Relaxed surfaces of Sr2Al6O11 (Pnnm)

Miller indices refer to the conventional cell with roughly a = 4.9 Å, b = 21.9 Å, c = 8.4 Å. A slab's termination, or an adsorbate's site, needn't be the most stable one. Unless it was free, the lattice is the bulk crystal's, which may come from another functional.

A (101) slab (72 Al, 132 O and 24 Sr atoms), relaxed in r2SCAN with the first 100 atoms held:
228
Lattice="9.7195 0 0 0 21.9361 0 0 0 28.3545" pbc="T T F"
Sr 3.343 3.041 11.922
Sr 8.203 7.927 11.922
Al 4.846 0 12.128
O 1.691 1.056 12.117
O 6.551 9.912 12.117
Al 9.706 10.968 12.128
O 8.075 11.953 12.143
Al 4.955 12.6 12.143
Al 0.095 20.304 12.143
O 3.215 20.951 12.143
O 6.451 1.067 12.211
Al 0.054 1.632 12.215
O 0.099 3.371 12.175
O 4.959 7.597 12.175
Al 4.913 9.336 12.215
O 1.591 9.901 12.211
O 3.208 12.191 12.154
O 4.943 14.339 12.202
Al 6.066 15.663 12.164
Al 1.207 17.241 12.164
O 0.083 18.565 12.202
O 8.068 20.713 12.154
O 5.417 4.731 12.32
O 0.557 6.237 12.32
O 0.436 15.699 12.528
O 5.296 17.205 12.528
Al 0.623 4.695 13.17
Al 5.482 6.273 13.17
O 7.419 15.431 13.272
O 2.559 17.474 13.272
Sr 2.503 14.357 13.369
Sr 7.363 18.547 13.369
Al 2.407 0 13.534
Al 7.267 0 13.534
O 3.992 1.056 13.454
O 8.852 9.912 13.454
Al 2.407 10.968 13.534
Al 7.267 10.968 13.534
O 0.853 12.035 13.481
O 5.713 20.869 13.481
O 8.82 1.067 13.587
O 3.96 9.901 13.587
O 5.682 12.025 13.614
O 0.822 20.88 13.614
Sr 7.171 3.389 13.699
Sr 2.311 7.579 13.699
O 2.255 4.463 13.796
O 7.115 6.506 13.796
Al 9.051 15.663 13.898
Al 4.191 17.241 13.898
O 9.237 4.731 14.54
O 4.377 6.237 14.54
O 4.257 15.699 14.748
O 9.116 17.205 14.748
Al 9.687 0 14.94
O 1.599 0.985 14.924
O 6.465 1.223 14.913
Al 4.718 1.632 14.925
O 4.73 3.371 14.865
Al 3.607 4.695 14.904
Al 8.467 6.273 14.904
O 9.59 7.597 14.865
Al 9.578 9.336 14.925
O 1.605 9.745 14.913
O 6.459 9.983 14.924
Al 4.827 10.968 14.94
O 3.223 12.035 14.857
Al 9.62 12.6 14.853
O 9.574 14.339 14.893
O 4.714 18.565 14.893
Al 4.76 20.304 14.853
O 8.082 20.869 14.857
O 7.982 12.025 14.951
O 3.122 20.88 14.951
Sr 6.33 14.009 15.146
Sr 1.47 18.895 15.146
Sr 0.891 3.041 16.144
Sr 5.75 7.927 16.144
Al 2.394 0 16.35
O 8.958 1.056 16.339
O 4.098 9.912 16.339
Al 7.253 10.968 16.35
O 3.998 1.067 16.433
Al 7.32 1.632 16.437
O 7.366 3.371 16.397
O 2.506 7.597 16.397
Al 2.461 9.336 16.437
O 8.858 9.901 16.433
O 5.622 11.953 16.365
O 0.755 12.191 16.376
Al 2.502 12.6 16.365
O 2.49 14.339 16.424
Al 3.614 15.663 16.386
Al 8.473 17.241 16.386
O 7.35 18.565 16.424
Al 7.362 20.304 16.365
O 5.615 20.713 16.376
O 0.762 20.951 16.365
O 2.964 4.731 16.542
O 7.824 6.237 16.542
O 4.156 1.08 7.862
Sr 6.047 3.083 7.942
Sr 1.187 7.886 7.942
O 9.016 9.888 7.862
O 5.509 11.92 7.934
O 0.65 20.984 7.934
O 2.488 3.446 8.036
O 7.348 7.522 8.036
O 6.986 14.28 8.068
O 2.127 18.624 8.068
O 7.94 4.558 8.152
O 3.08 6.41 8.152
Al 7.015 12.594 8.284
Al 2.155 20.31 8.284
Al 2.717 1.81 8.386
Al 7.577 9.158 8.386
O 2.567 15.71 8.36
O 7.427 17.195 8.36
Al 3.101 4.851 8.898
Al 7.961 6.117 8.898
Sr 4.469 14.254 8.928
Al 7.788 15.575 8.87
Al 2.928 17.33 8.87
Sr 9.329 18.651 8.928
O 6.4 1.101 9.205
O 1.54 9.867 9.205
Al 4.838 0.227 9.325
Al 9.698 10.741 9.325
O 8.215 11.98 9.318
O 9.437 15.398 9.34
O 4.577 17.506 9.34
O 3.355 20.925 9.318
O 1.468 1.103 9.35
O 6.328 9.865 9.35
Al 4.826 11.102 9.428
O 3.384 12.157 9.367
O 8.243 20.747 9.367
Al 9.686 21.802 9.428
O 4.763 4.508 9.519
O 9.623 6.46 9.519
Sr 9.667 3.551 9.597
Sr 4.808 7.417 9.597
Al 1.418 15.477 9.67
Al 6.278 17.427 9.67
O 2.056 4.781 10.345
O 6.916 6.187 10.345
O 6.688 15.782 10.406
O 1.828 17.123 10.406
O 3.941 1.073 10.648
O 8.929 1.198 10.606
O 7.169 3.328 10.628
O 2.309 7.64 10.628
O 4.069 9.77 10.606
O 8.8 9.895 10.648
O 0.68 11.897 10.638
O 5.78 12.082 10.642
O 0.92 20.822 10.642
O 5.54 21.008 10.638
Al 7.164 1.596 10.686
Al 6.091 4.683 10.714
Al 1.231 6.285 10.714
Al 2.304 9.372 10.686
Al 2.312 12.521 10.658
O 2.011 14.239 10.697
O 6.871 18.665 10.697
Al 7.172 20.383 10.658
Al 2.408 0.01 10.775
Al 7.268 10.958 10.775
Sr 8.975 13.921 11.329
Sr 4.115 18.983 11.329
O 7.649 15.711 16.642
O 2.789 17.194 16.642
Al 7.865 4.661 17.449
Al 3.005 6.307 17.449
O 4.966 15.33 17.481
O 0.106 17.574 17.481
Al 9.666 0.043 17.725
O 1.529 1.042 17.705
O 6.389 9.926 17.705
Al 4.806 10.925 17.725
O 8.099 12.077 17.656
O 3.239 20.827 17.656
O 6.359 1.099 17.822
O 1.499 9.869 17.822
O 3.304 12.053 17.775
O 8.164 20.851 17.775
Sr 0.075 14.245 17.88
Sr 4.934 18.66 17.88
Al 4.787 0.012 17.96
O 9.52 4.428 17.977
O 4.66 6.54 17.977
Al 9.647 10.956 17.96
Sr 4.719 3.149 18.085
Sr 9.579 7.819 18.085
Al 6.589 15.772 18.11
Al 1.73 17.132 18.11
O 6.673 4.766 18.741
O 1.813 6.202 18.741
Al 6.976 12.791 18.735
Al 2.116 20.113 18.735
Al 1.246 4.605 18.858
Al 6.106 6.363 18.858
O 1.774 15.606 18.897
O 6.634 17.298 18.897
O 8.771 1.007 19.006
O 3.911 9.961 19.006
O 0.895 12.069 19.016
O 7.287 14.418 19.013
O 2.427 18.486 19.013
O 5.755 20.835 19.016
O 3.939 1.14 19.11
O 2.292 3.328 19.148
O 7.152 7.641 19.148
O 8.799 9.828 19.11
Al 2.397 11.083 19.093
Al 7.256 21.821 19.093
O 5.493 12.115 19.165
O 0.633 20.789 19.165
Al 2.255 1.542 19.328
Al 7.115 9.426 19.328
Sr 3.464 13.975 19.398
Sr 8.324 18.929 19.398
Al 9.595 0.116 20.311
Al 4.735 10.852 20.311
O 3.251 11.759 20.604
O 8.111 21.145 20.604
O 1.318 0.971 20.677
O 6.178 9.997 20.677

A (123) slab (120 Al, 220 O and 40 Sr atoms), relaxed in r2SCAN with the first 144 atoms held:
380
Lattice="16.8876 0 0 -8.4174 22.468 0 0 0 27.9975" pbc="T T F"
Al 11.289 5.861 11.804
Al -2.846 17.098 11.79
Al 9.75 1.083 11.912
Al 5.614 12.326 11.871
Sr -5.826 18.772 11.874
Al 8.798 4.197 12.014
Al 11.346 12.287 12.047
Al 15.483 1.044 12.088
O 1.204 4.218 12.09
O 7.06 9.342 12.137
O 1.413 9.521 12.104
O 9.79 2.791 12.243
O 9.762 9.489 12.199
O 12.741 9.494 12.223
O -1.395 9.573 12.195
O -3.214 15.426 12.207
O 4.164 9.477 12.251
O 5.554 14.021 12.259
Sr 8.61 14.038 12.267
Al 0.355 5.739 12.355
O 9.648 5.688 12.415
Sr -2.618 7.414 12.435
O 0.262 15.098 12.445
O 15.542 2.745 12.452
Sr 12.487 2.763 12.452
O 11.306 13.975 12.468
O 5.23 16.896 12.532
O 2.814 0.263 12.621
O 5.621 0.349 12.561
O 0.062 0.323 12.68
O 8.373 0.327 12.713
O 13.971 0.338 12.661
O 11.269 0.497 12.666
O 3.946 3.799 12.739
O 8.706 17.093 12.887
O -4.297 20.568 12.945
O 4.28 20.564 12.913
O 1.384 20.394 12.959
O -7.049 20.628 13.004
O -1.319 20.553 12.965
O 7.422 3.995 13.093
O 7.031 20.542 13.064
O 12.39 5.793 13.181
O 1.347 6.916 13.157
Sr -1.617 13.477 13.19
O 3.005 15.203 13.21
O -2.89 18.147 13.173
Sr 0.166 18.128 13.173
Al -4.59 15.153 13.27
O -1.021 5.466 13.419
Sr 4.043 6.853 13.359
O 7.098 6.87 13.366
O -2.84 11.318 13.43
O -0.089 11.397 13.402
O 2.89 11.403 13.426
O 8.489 11.414 13.374
O 2.862 18.1 13.382
O 11.24 11.371 13.521
O 5.592 11.549 13.488
O -5.439 16.674 13.536
Al -2.83 19.847 13.538
Al 1.306 8.604 13.578
Al 3.854 16.694 13.612
Al 2.902 19.808 13.714
Sr 1.591 2.119 13.751
Al -1.39 3.794 13.835
Al 7.039 8.565 13.754
Al 1.363 15.031 13.821
Al -1.419 10.182 14.001
Al 4.209 10.183 13.999
Al 9.837 10.183 13.997
Al 12.652 10.183 13.999
Al -5.628 21.416 14.001
Al 0 21.417 13.999
Al 5.628 21.417 13.997
Al 8.444 21.417 13.999
Al 7.054 5.335 14.177
Al 1.378 11.8 14.243
Al 9.807 16.572 14.162
Sr 6.827 18.247 14.247
Al 5.515 0.557 14.284
Al 4.563 3.672 14.386
Al 7.111 11.761 14.42
Al 11.248 0.518 14.46
O 13.856 3.692 14.462
O 2.825 8.817 14.509
O -2.822 8.995 14.476
O 5.555 2.265 14.616
O -0.071 8.951 14.623
O 5.527 8.963 14.571
O 8.506 8.969 14.595
O 11.258 9.048 14.567
O 1.319 13.496 14.631
Sr 4.374 13.513 14.639
O 9.439 14.9 14.579
Al 13.007 5.213 14.727
Sr 8.252 2.237 14.825
O 11.307 2.219 14.825
O 5.412 5.162 14.788
Sr 10.034 6.889 14.807
O 7.071 13.45 14.84
O -3.973 14.572 14.817
O 0.995 16.37 14.905
O -7.031 22.292 14.933
O 7.049 22.206 14.993
O 1.319 22.281 15.033
O -1.384 22.439 15.038
O -0.289 3.273 15.111
O -4.28 22.269 15.085
O 4.297 22.265 15.052
O 4.471 16.567 15.259
O -2.851 19.869 15.331
O -5.554 20.027 15.337
O 0.045 20.039 15.285
O 8.355 20.043 15.317
O 2.796 20.016 15.437
O 5.604 20.103 15.377
O 3.187 3.47 15.465
O 13.999 6.391 15.53
Sr -4.069 17.603 15.545
O 9.763 17.621 15.545
O 8.155 5.268 15.553
Sr 11.035 12.951 15.562
Al 8.063 14.627 15.642
O -1.23 14.678 15.582
Sr -0.192 6.328 15.731
O 2.863 6.344 15.739
O 4.253 10.889 15.746
O 11.631 4.94 15.791
O 9.812 10.792 15.803
O -1.345 10.877 15.799
O 12.564 10.872 15.774
O -1.373 17.575 15.754
O 7.005 10.845 15.894
O 1.357 11.023 15.861
O 7.214 16.148 15.908
Al -7.065 19.322 15.91
Al -2.929 8.079 15.95
Al -0.381 16.169 15.984
Sr 14.243 1.593 16.123
Al 2.804 8.04 16.126
Al -1.333 19.283 16.086
Al 11.263 3.268 16.207
Al -2.872 14.505 16.193
O 8.384 16.392 8.005
O 10.201 8.678 8.099
Sr 7.96 18.841 8.214
O 7.294 21.781 8.224
O -1.545 22.023 8.233
O 1.451 22.127 8.186
O -5.419 16.519 8.316
O -7.012 20.716 8.254
O 12.941 0.007 8.447
O 7.852 6.089 8.396
Sr 6.801 14.631 8.44
O -0.212 18.097 8.368
O 5.661 19.483 8.417
O 3.815 0.04 8.463
O -0.446 11.54 8.541
O -4.427 19.477 8.505
O -1.316 8.025 8.589
O 10.941 11.822 8.567
Sr 12.504 8.08 8.726
O 8.181 12.679 8.686
O 2.846 17.659 8.695
Al 5.745 21.174 8.707
O 2.613 12.378 8.794
O 5.541 12.468 8.755
O -3.166 12.71 8.814
Sr -1.757 19.669 8.826
Al -5.388 20.927 8.837
O 13.179 3.08 8.95
Al 10.102 10.206 8.851
Al 9.83 16.151 8.922
Al -1.209 9.78 9.01
Al -4.715 17.886 8.994
Al -8.106 21.824 9.059
O -1.545 4.757 9.183
Al -0.021 22.431 9.18
Al 7.315 4.831 9.296
Al 1.331 11.251 9.337
Al 4.137 11.489 9.316
Al 1.149 17.877 9.282
Al 2.781 22.381 9.288
Al 5.601 0.12 9.355
Al 13.638 1.423 9.414
Sr 10.614 3.06 9.42
Al -4.248 11.405 9.387
Al 6.964 11.512 9.365
Al 9.746 12.876 9.398
Al 2.968 16.137 9.361
Al -1.402 6.516 9.522
O -2.892 10.106 9.528
Al -1.51 12.689 9.47
Al 2.962 1.303 9.602
O 10.141 14.548 9.633
Al 13.595 4.64 9.69
O 5.663 10.205 9.712
O 8.504 10.268 9.738
O 1.285 0.701 9.812
O 5.692 4.599 9.823
Sr 8.671 7.733 9.791
O 2.867 10.107 9.787
Sr -4.106 14.71 9.868
O 2.622 3.016 10.018
O 13.764 6.432 10.027
O 0.244 9.77 9.961
O 11.49 9.94 9.954
O -1.155 14.336 9.984
O 1.346 15.91 9.955
Sr -0.022 3.057 10.072
O 4.373 15.519 10.091
O 9.77 0.967 10.175
O 9.636 17.417 10.226
O 7.082 0.88 10.282
O 15.158 1.337 10.306
O 8.393 3.99 10.307
Al 4.841 5.999 10.258
Sr 1.723 7.959 10.261
Sr 4.405 18.839 10.365
O 4.42 1.072 10.521
O 12.313 1.068 10.529
O -3.985 17.52 10.505
O -0.073 21.096 10.499
O -5.588 21.098 10.645
O 2.905 21.091 10.564
O 5.612 21.079 10.591
O -2.837 21.226 10.597
O 12.015 4.59 10.726
O 5.464 7.487 10.669
O 8.515 21.052 10.653
O 3.25 5.78 10.833
Al -0.291 15.602 10.806
O 7.225 15.734 10.83
O 1.443 18.671 10.811
O -0.246 6.526 10.873
O 11.227 7.387 10.924
O 7.114 18.617 10.93
Al 5.573 9.18 11.132
O -1.444 11.822 11.068
O 1.323 11.791 11.097
O 4.091 11.948 11.111
O -4.137 11.974 11.093
O 7.15 11.984 11.141
O 9.827 12.159 11.093
Sr 2.5 13.797 11.116
O -1.185 17.058 11.204
Al 8.148 17.228 11.198
Al 1.377 20.355 11.154
Al 7.071 20.326 11.327
Al 2.82 4.118 11.375
Al 11.263 9.053 11.448
Al 5.58 15.564 11.463
Sr 5.962 2.588 11.574
Al -0.032 10.68 11.645
Al 2.816 10.666 11.638
Al 8.448 10.701 11.623
Al -7.02 21.862 11.628
Al -1.381 21.932 11.609
Al -4.194 21.963 11.65
Al -2.813 10.735 11.653
Al 4.215 21.98 11.661
Al 11.231 9.631 16.345
Al -4.215 20.854 16.336
Al 4.194 20.871 16.348
Al -0.031 9.665 16.374
Al 5.601 9.699 16.359
Al 8.45 9.686 16.353
Sr 2.455 17.778 16.424
Al 1.381 20.902 16.389
Al 7.02 20.972 16.37
Al 2.837 4.801 16.534
Al -2.846 11.313 16.549
Al 5.597 16.247 16.622
Al 1.346 0.039 16.671
Al 7.04 0.011 16.843
Al 0.269 3.137 16.8
O 9.602 3.308 16.794
Sr 5.917 6.568 16.882
O -1.409 8.206 16.904
O 1.267 8.382 16.857
O 4.326 8.417 16.887
O 12.554 8.392 16.905
O 9.861 8.544 16.93
O 7.095 8.575 16.901
Al 2.845 11.185 16.865
O 1.303 1.749 17.068
O -2.81 12.979 17.073
O 8.663 13.84 17.124
O 6.974 1.694 17.186
O 1.192 4.631 17.167
Al 8.708 4.764 17.192
O 5.167 14.585 17.165
O 2.953 12.879 17.329
O -3.597 15.776 17.271
O 8.372 21.781 17.345
O 2.837 21.608 17.4
O -2.905 21.743 17.433
O 5.588 21.736 17.353
O -5.612 21.755 17.407
O 12.402 2.846 17.493
O -3.895 19.298 17.469
O 3.998 19.294 17.477
O 0.073 21.738 17.498
Sr 4.012 1.526 17.632
Sr 6.694 12.407 17.736
Al 3.576 14.366 17.74
O 0.024 16.376 17.69
O -6.741 19.028 17.692
O 1.335 19.486 17.715
O 15.669 2.949 17.772
O -1.353 19.398 17.822
O 4.044 4.847 17.906
Sr 8.439 17.309 17.925
O 7.072 4.456 18.043
O 9.572 6.03 18.014
O -3.073 10.426 18.044
O 8.173 10.596 18.036
O 11.541 13.933 17.97
O 5.795 17.349 17.979
Sr 12.524 5.656 18.13
O 5.551 10.259 18.211
Sr -0.254 12.632 18.207
O 2.726 15.767 18.174
O 7.132 19.665 18.185
O -0.087 10.098 18.259
O 2.755 10.161 18.285
Al -5.177 15.726 18.307
O -1.723 5.818 18.364
Al 5.455 19.063 18.395
Al 9.928 7.676 18.527
O 11.309 10.26 18.47
Al 9.82 13.849 18.476
Al 5.449 4.229 18.636
Al -1.329 7.49 18.599
Al 1.454 8.854 18.633
Al 12.665 8.96 18.611
Sr -2.196 17.306 18.578
Al -5.221 18.942 18.584
Al 2.817 20.246 18.642
Al 7.269 2.489 18.716
Al 4.28 8.876 18.681
Al 7.086 9.114 18.66
Al 1.102 15.535 18.702
Al -2.781 20.453 18.709
O 9.962 15.608 18.815
Al 0.021 20.402 18.818
Al 8.106 21.009 18.939
Al 13.133 2.479 19.003
Al 9.626 10.586 18.988
O -4.761 17.286 19.048
Al -1.413 4.215 19.075
Al -1.685 10.16 19.146
Sr 10.174 0.697 19.171
O 11.583 7.656 19.184
O 2.877 7.897 19.242
O 5.804 7.988 19.204
Al 5.388 21.907 19.161
O 5.571 2.707 19.303
O 0.236 7.687 19.312
Sr -4.086 12.285 19.272
Al -5.745 21.659 19.291
O -2.524 8.543 19.431
O 9.733 12.34 19.408
O 12.844 0.889 19.492
O 8.863 8.825 19.456
O 4.603 20.326 19.535
O 2.757 0.883 19.581
O 8.629 2.269 19.63
Sr 1.616 5.735 19.557
O 0.565 14.277 19.601
O -4.523 20.359 19.55
O 13.836 3.847 19.682
O 7.012 22.118 19.743
Sr 0.457 1.524 19.783
O -1.451 20.707 19.812
O 1.545 20.81 19.764
O -7.294 21.053 19.774
O -1.784 11.688 19.899
O 0.033 3.974 19.992

A (011) slab (96 Al, 176 O and 32 Sr atoms), relaxed in r2SCAN with the first 140 atoms held:
304
Lattice="9.7653 0 0 0 23.4909 0 0 0 31.0956" pbc="T T F"
O 1.576 0.041 11.972
O 6.458 0.041 11.972
O 0.866 11.786 11.972
O 5.748 11.786 11.972
O 0.833 2.423 12.484
O 5.716 2.423 12.484
O 1.608 14.169 12.484
O 6.491 14.169 12.484
O 2.562 8.118 12.668
O 7.444 8.118 12.668
O 4.762 19.863 12.668
O 9.645 19.863 12.668
Al 2.441 1.503 12.836
Al 7.324 1.503 12.836
Al 1.86 6.505 12.769
Al 6.743 6.505 12.769
Al 0 13.249 12.836
Al 4.883 13.249 12.836
Al 0.581 18.25 12.769
Al 5.464 18.25 12.769
Al 4.301 8.247 12.904
Al 9.184 8.247 12.904
Al 3.023 19.993 12.904
Al 7.905 19.993 12.904
O 0.12 6.634 13.005
O 5.003 6.634 13.005
O 2.321 18.38 13.005
O 7.204 18.38 13.005
O 4.049 0.583 13.189
O 8.932 0.583 13.189
O 3.274 12.329 13.189
O 8.157 12.329 13.189
O 3.307 2.966 13.701
O 8.189 2.966 13.701
O 4.017 14.711 13.701
O 8.9 14.711 13.701
Sr 1.864 10.409 13.925
Sr 6.747 10.409 13.925
Sr 0.577 22.154 13.925
Sr 5.46 22.154 13.925
Al 0 2.005 14.147
Al 4.883 2.005 14.147
O 2.457 5.61 14.131
O 7.34 5.61 14.131
Al 2.441 13.751 14.147
Al 7.324 13.751 14.147
O 4.867 17.355 14.131
O 9.749 17.355 14.131
O 4.58 9.082 14.433
O 9.463 9.082 14.433
O 2.744 20.827 14.433
O 7.627 20.827 14.433
O 1.576 0.993 14.457
O 6.458 0.993 14.457
O 0.866 12.738 14.457
O 5.748 12.738 14.457
Al 2.4 3.992 14.771
Al 7.282 3.992 14.771
Al 0.042 15.738 14.771
Al 4.924 15.738 14.771
O 0.734 3.513 15.099
O 5.617 3.513 15.099
O 1.707 15.259 15.099
O 6.59 15.259 15.099
Sr 4.691 6.172 15.548
Sr 9.574 6.172 15.548
Sr 2.632 17.917 15.548
Sr 7.515 17.917 15.548
Al 2.483 0.944 15.939
Al 7.366 0.944 15.939
O 4.148 1.52 15.863
O 9.031 1.52 15.863
Al 4.841 12.69 15.939
Al 9.724 12.69 15.939
O 3.176 13.265 15.863
O 8.058 13.265 15.863
Al 4.301 9.482 16.128
Al 9.184 9.482 16.128
Al 3.023 21.228 16.128
Al 7.905 21.228 16.128
O 3.287 4.149 16.323
O 8.17 4.149 16.323
O 4.037 15.894 16.323
O 8.919 15.894 16.323
O 2.562 9.544 16.39
O 7.444 9.544 16.39
O 4.762 21.289 16.39
O 9.645 21.289 16.39
O 0.016 11.059 16.543
O 4.899 11.059 16.543
O 2.425 22.804 16.543
O 7.308 22.804 16.543
Al 0 3.007 16.76
Al 4.883 3.007 16.76
Al 2.441 14.752 16.76
Al 7.324 14.752 16.76
O 2.457 6.7 16.977
O 7.34 6.7 16.977
O 4.867 18.445 16.977
O 9.749 18.445 16.977
O 0.12 8.215 17.131
O 5.003 8.215 17.131
O 2.321 19.96 17.131
O 7.204 19.96 17.131
O 1.595 1.864 17.198
O 6.478 1.864 17.198
O 0.846 13.61 17.198
O 5.729 13.61 17.198
Al 1.86 8.276 17.393
Al 6.743 8.276 17.393
Al 0.581 20.022 17.393
Al 5.464 20.022 17.393
Al 2.4 5.069 17.582
Al 7.282 5.069 17.582
Al 0.042 16.814 17.582
Al 4.924 16.814 17.582
O 0.734 4.493 17.658
O 5.617 4.493 17.658
O 1.707 16.239 17.658
O 6.59 16.239 17.658
Sr 2.25 11.587 17.973
Sr 7.133 11.587 17.973
Sr 0.191 23.332 17.973
Sr 5.074 23.332 17.973
O 4.148 2.5 18.421
O 9.031 2.5 18.421
O 3.176 14.246 18.421
O 8.058 14.246 18.421
Al 2.483 2.021 18.749
Al 7.366 2.021 18.749
Al 4.841 13.766 18.749
Al 9.724 13.766 18.749
O 3.307 5.021 19.064
O 8.189 5.021 19.064
O 2.139 8.677 19.088
O 7.021 8.677 19.088
O 4.017 16.766 19.064
O 8.9 16.766 19.064
O 0.303 20.423 19.088
O 5.185 20.423 19.088
O 0.176 8.276 8.047
O 7.883 10.342 8.009
O 7.148 20.021 8.047
O 9.206 22.087 8.009
Sr 9.745 3.151 8.126
Al 9.514 9.926 8.137
O 2.988 10.247 8.094
Sr 7.345 14.897 8.126
Al 7.576 21.671 8.137
O 4.336 21.992 8.094
O 5.091 8.234 8.163
Al 4.637 9.89 8.193
O 2.233 19.98 8.163
Al 2.687 21.635 8.193
O 3.391 1.004 8.421
Al 9.226 6.803 8.446
O 3.933 12.75 8.421
Al 7.863 18.548 8.446
O 8.394 1.172 8.451
O 8.695 12.918 8.451
Al 4.421 6.727 8.572
Al 2.902 18.472 8.572
O 2.747 6.686 8.769
O 7.578 6.674 8.755
O 4.577 18.431 8.769
O 9.512 18.419 8.755
Al 4.746 0.044 9.003
Al 9.676 0.008 9.035
O 0.291 5.449 9.008
Al 2.578 11.789 9.003
Al 7.413 11.753 9.035
O 7.033 17.195 9.008
O 2.267 3.675 9.051
O 7.566 3.732 9.139
O 5.057 15.421 9.051
O 9.524 15.478 9.139
O 5.159 5.411 9.314
O 0.738 10.678 9.327
O 2.165 17.156 9.314
O 6.586 22.424 9.327
O 5.677 10.647 9.353
O 1.647 22.393 9.353
Al 1.975 5.304 9.539
Al 5.349 17.049 9.539
Al 2.581 2.023 9.562
Al 7.337 2.029 9.61
Al 6.874 5.262 9.586
Al 4.743 13.769 9.562
Al 9.752 13.775 9.61
Al 0.45 17.007 9.586
O 0.864 1.42 9.725
O 6.46 13.165 9.725
O 5.71 1.389 9.781
O 1.614 13.135 9.781
Sr 2.163 8.71 10.17
Sr 7.035 8.672 10.207
Sr 0.289 20.418 10.207
Sr 5.161 20.456 10.17
O 3.121 11.18 10.654
O 8.004 11.194 10.651
O 4.203 22.926 10.654
O 9.085 22.939 10.651
Al 4.802 10.791 10.946
Al 9.687 10.792 10.942
Al 2.522 22.536 10.946
Al 7.402 22.538 10.942
O 3.337 2.004 11.159
O 8.209 1.98 11.164
O 3.987 13.749 11.159
O 8.881 13.726 11.164
O 2.092 5.608 11.257
O 7.079 5.617 11.289
O 0.245 17.362 11.289
O 5.232 17.353 11.257
O 4.848 9.101 11.445
O 9.72 9.1 11.434
O 2.476 20.847 11.445
O 7.369 20.845 11.434
Al 4.908 1.025 11.544
Al 2.416 12.771 11.544
Al 0.017 1.028 11.562
Al 7.307 12.773 11.562
Sr 4.317 4.331 11.845
Sr 3.007 16.077 11.845
Sr 9.188 4.354 11.94
Sr 7.901 16.099 11.94
O 7.351 0.351 19.218
O 9.738 12.096 19.218
O 2.51 0.382 19.285
O 4.814 12.128 19.285
Al 4.858 4.006 19.395
Al 9.747 4.014 19.397
Al 2.466 15.752 19.395
Al 7.343 15.759 19.397
Sr 4.24 7.351 19.579
Sr 3.084 19.096 19.579
Sr 9.188 7.427 19.657
Sr 7.901 19.172 19.657
O 1.548 3.029 19.81
O 6.453 3.058 19.812
O 0.871 14.804 19.812
O 5.776 14.775 19.81
O 0.885 5.49 20.336
O 5.729 5.505 20.296
O 6.439 17.235 20.336
O 1.595 17.25 20.296
O 7.401 11.129 20.376
O 9.688 22.875 20.376
Al 6.674 9.568 20.543
O 2.542 11.147 20.546
Al 0.65 21.314 20.543
O 4.782 22.893 20.546
Al 1.808 9.555 20.625
O 4.908 9.579 20.554
O 2.416 21.324 20.554
Al 5.516 21.3 20.625
O 0.078 9.663 20.692
Al 4.304 11.262 20.712
Al 9.153 11.298 20.701
O 7.246 21.408 20.692
Al 3.02 23.008 20.712
Al 7.937 23.043 20.701
Al 2.407 4.351 20.841
Al 7.29 4.468 20.789
Al 4.917 16.097 20.841
Al 0.034 16.213 20.789
O 4.064 3.594 21.052
O 8.912 3.653 21.055
O 3.26 15.339 21.052
O 8.177 15.398 21.055
O 8.175 5.989 21.612
O 8.914 17.735 21.612
O 3.26 5.851 21.694
O 4.064 17.596 21.694
Sr 0.452 1.568 21.892
Sr 5.732 1.78 21.901
Al 4.934 5.099 21.935
O 2.515 8.531 21.91
Sr 6.871 13.313 21.892
Sr 1.592 13.525 21.901
Al 2.39 16.845 21.935
O 4.809 20.276 21.91
O 7.825 0.667 22.009
Al 0.053 5.038 21.952
O 7.049 8.668 21.997
O 9.265 12.413 22.009
Al 7.271 16.784 21.952
O 0.275 20.414 21.997
O 1.398 3.881 22.321
O 6.342 4.083 22.345
Al 2.037 6.912 22.258
Al 6.974 6.987 22.291
O 4.869 11.652 22.301
O 5.926 15.626 22.321
O 0.982 15.828 22.345
Al 0.35 18.732 22.291
Al 5.287 18.657 22.258
O 2.455 23.398 22.301
O 5.421 6.643 22.89
O 1.903 18.389 22.89
O 0.607 6.416 22.969
Sr 4.723 9.278 22.967
O 6.717 18.161 22.969
Sr 2.601 21.023 22.967
